Relaxed crystal structures

SrLa4Te5 (I4/mmm), relaxed in r2SCAN+rVV10:
{"group": "I4/mmm", "cell": {"a": 4.585, "c": 32.529}, "sites": [["Sr", "2a", 0, 0, 0], ["La", "4e", 0, 0, 0.2004], ["La", "4e", 0, 0, 0.3984], ["Te", "2b", 0, 0, 0.5], ["Te", "4e", 0, 0, 0.1003], ["Te", "4e", 0, 0, 0.2996]]}

Cu3HfTe4 (P-43m), relaxed in r2SCAN+rVV10:
{"group": "P-43m", "cell": {"a": 5.915}, "sites": [["Cu", "3c", 0, 0.5, 0.5], ["Hf", "1b", 0.5, 0.5, 0.5], ["Te", "4e", 0.2333, 0.2333, 0.2333]]}

PdTe (P63/mmc), relaxed in r2SCAN+rVV10:
{"group": "P6_3/mmc", "cell": {"a": 4.165, "c": 5.704}, "sites": [["Pd", "2a", 0, 0, 0], ["Te", "2c", "1/3", "2/3", 0.25]]}

LaTe (P63/mmc), relaxed in r2SCAN+rVV10:
{"group": "P6_3/mmc", "cell": {"a": 4.458, "c": 8.017}, "sites": [["La", "2a", 0, 0, 0], ["Te", "2c", "1/3", "2/3", 0.25]]}

SrLa4Te5 (I4/m), relaxed in r2SCAN+rVV10:
{"group": "I4/m", "cell": {"a": 10.263, "c": 6.487}, "sites": [["Sr", "2a", 0, 0, 0], ["La", "8h", 0.199, 0.3984, 0], ["Te", "2b", 0, 0, 0.5], ["Te", "8h", 0.3004, 0.0997, 0]]}
